Relaxed structures: Fm-3m Cs2ZrCl6(110) on I-42d CuGaS2(110)

1 cell of Cs2ZrCl6(110) on 2 of CuGaS2(110), with [1-10] along [1-10]; the film is strained by +2.9% and +1.4% in the plane and −0.9% along its normal. The learned potential PET-MAD placed the film on the substrate, for up to three pairs of terminations. DFT then relaxed up to 6 Å on each side of the interface, with the rest of the substrate held and the rest of the film rigid, and the same atoms of each slab alone.

The interface (30 Cl, 10 Cs, 24 Cu, 24 Ga, 48 S and 5 Zr atoms), relaxed in r2SCAN+rVV10:
141
Lattice="4.3727 6.0972 0 -8.5019 6.0972 0 0 0 56" pbc="T T F"
S -3.189 2.337 7.619
S -5.254 8.434 7.619
S -7.486 5.406 7.943
S -1.048 5.406 7.943
Cu -1.369 3.237 8.472
Ga -5.573 6.471 8.464
Ga 0.864 6.471 8.464
Cu -3.434 9.334 8.472
Cu -6.149 8.968 9.64
Cu 0.289 8.968 9.64
S -4.242 5.25 9.819
S 2.195 5.25 9.819
Ga -2.126 6.092 9.816
Ga 4.312 6.092 9.816
S 0.088 2.283 9.851
S -1.976 8.38 9.851
S -3.174 2.287 11.685
Ga -1.013 3.061 11.695
S -7.455 5.346 11.702
S -1.018 5.346 11.702
Cu -5.294 6.093 11.68
Cu 1.143 6.093 11.68
S -5.239 8.384 11.685
Ga -3.078 9.158 11.695
Cu 0 0 13.571
S 0.029 2.285 13.573
Ga -4.251 3.049 13.571
Ga 2.186 3.049 13.571
S -4.22 5.337 13.569
S 2.218 5.337 13.569
Cu -2.065 6.097 13.571
S -2.035 8.382 13.573
S -3.187 2.288 15.448
Cu -1.032 3.049 15.447
S -1.003 5.334 15.445
Ga -5.283 6.097 15.447
Ga 1.154 6.097 15.447
S -5.252 8.385 15.448
Cu -3.097 9.146 15.447
S -3.067 11.431 15.445
Ga 0 0 17.323
S 0.031 2.288 17.321
Cu -4.251 3.049 17.323
Cu 2.186 3.049 17.323
S -4.221 5.334 17.324
S 2.216 5.334 17.324
Ga -2.065 6.097 17.323
S -2.033 8.385 17.321
Ga -1.032 3.049 19.198
S -7.438 5.337 19.2
S -1.001 5.337 19.2
Cu -5.283 6.097 19.198
Cu 1.154 6.097 19.198
S -5.254 8.382 19.197
S 1.183 8.382 19.197
Ga -3.097 9.146 19.198
Cu 0 0 21.074
S 0.029 2.285 21.076
Ga -4.251 3.049 21.074
Ga 2.186 3.049 21.074
S -4.22 5.337 21.072
S 2.218 5.337 21.072
Cu -2.065 6.097 21.074
S -2.035 8.382 21.076
Cu -1.032 3.049 22.95
S -1.003 5.334 22.948
Ga -5.283 6.097 22.95
Ga 1.154 6.097 22.95
Cu -3.097 9.146 22.95
S -3.067 11.431 22.948
S -3.187 2.288 22.952
S -5.252 8.385 22.952
S 0.036 2.287 24.813
S -4.229 5.349 24.846
S 2.235 5.322 24.829
Ga -8.485 6.1 24.833
Ga -2.068 6.11 24.809
S -2.071 8.398 24.838
Cu -6.307 9.13 24.847
Cu 0.085 9.154 24.818
S -0.949 5.341 26.644
S 1.207 8.323 26.638
Ga -1.03 3.054 26.699
S -7.414 5.323 26.713
S -5.311 8.306 26.741
Ga -3.188 9.13 26.728
Cu 1.244 6.023 26.778
Cu -5.18 5.961 26.904
Ga -4.492 3.422 27.983
Cu -2.376 6.262 28.076
Cu 4.065 6.216 28.221
Ga 1.982 3.228 28.4
S -0.084 2.329 28.616
S -2.016 8.426 28.571
S 2.089 5.39 28.776
S -4.199 5.371 28.878
Cl -5.387 8.433 30.424
Cl -7.492 5.53 30.586
Cl 0.059 2.415 32.248
Cs -2.217 8.632 32.209
Cs 2.181 5.51 32.252
Zr -6.503 7.005 32.257
Cl -4.45 5.655 32.375
Cl -5.429 8.546 33.911
Cl -3.363 2.43 34.036
Cl -1.024 5.691 34.048
Cl -7.504 5.665 34.05
Cs -0.096 2.581 35.814
Cl 1.999 5.677 35.835
Zr -0.01 7.123 35.808
Cl -2.022 8.566 35.807
Cs -4.291 5.583 35.851
Cl -3.36 2.46 37.548
Cl -1.045 5.698 37.548
Cl -7.486 5.699 37.68
Cl -5.42 8.551 37.678
Cl 0.032 2.467 39.421
Cs 2.124 5.587 39.421
Cl -4.443 5.686 39.422
Zr -6.455 7.128 39.422
Cs -2.16 8.666 39.423
Cl -7.482 5.698 41.165
Cl -5.424 8.557 41.164
Cl -3.356 2.454 41.294
Cl -1.049 5.699 41.296
Cl 1.989 5.678 43.013
Zr -0.016 7.129 43.031
Cl -2.025 8.575 43.013
Cs -0.079 2.558 43.057
Cs -4.324 5.599 43.056
Cl -3.376 2.435 44.807
Cl -1.025 5.721 44.808
Cl -7.462 5.717 44.899
Cl -5.451 8.511 44.896
Cs 2.277 5.474 46.544
Cl -4.45 5.667 46.65
Cs -2.308 8.768 46.553
Cl 0.031 2.461 46.651
Zr -6.458 7.117 46.729
Cl -7.513 5.643 48.37
Cl -5.399 8.588 48.368

The strained slab of Fm-3m Cs2ZrCl6(110) alone (30 Cl, 10 Cs and 5 Zr atoms), relaxed in r2SCAN+rVV10:
45
Lattice="4.3727 6.0972 0 -8.5019 6.0972 0 0 0 32" pbc="T T F"
Cl -7.518 5.646 7.069
Cl -5.399 8.598 7.069
Zr -6.458 7.122 8.701
Cl 0.032 2.468 8.796
Cl -4.448 5.677 8.797
Cs 2.273 5.482 8.892
Cs -2.31 8.769 8.887
Cl -7.466 5.72 10.54
Cl -5.45 8.526 10.538
Cl -3.377 2.441 10.613
Cl -1.031 5.72 10.614
Cs -0.086 2.564 12.372
Cs -4.322 5.599 12.374
Cl 1.992 5.683 12.407
Zr -0.018 7.131 12.39
Cl -2.03 8.576 12.406
Cl -3.361 2.463 14.127
Cl -1.047 5.702 14.127
Cl -7.488 5.703 14.258
Cl -5.422 8.555 14.256
Cl 0.03 2.471 16
Cs 2.122 5.591 16
Cl -4.445 5.69 16.001
Zr -6.457 7.132 16
Cs -2.162 8.67 16.001
Cl -7.484 5.702 17.743
Cl -5.426 8.561 17.743
Cl -3.357 2.458 17.872
Cl -1.051 5.703 17.875
Cs -0.08 2.562 19.636
Cs -4.326 5.603 19.635
Cl 1.987 5.682 19.591
Zr -0.017 7.133 19.609
Cl -2.026 8.578 19.591
Cl -3.377 2.439 21.386
Cl -1.027 5.725 21.387
Cl -7.464 5.721 21.477
Cl -5.453 8.515 21.475
Cs 2.275 5.478 23.123
Cs -2.31 8.772 23.132
Cl 0.03 2.465 23.23
Cl -4.451 5.671 23.228
Zr -6.46 7.121 23.308
Cl -7.515 5.647 24.949
Cl -5.401 8.592 24.947
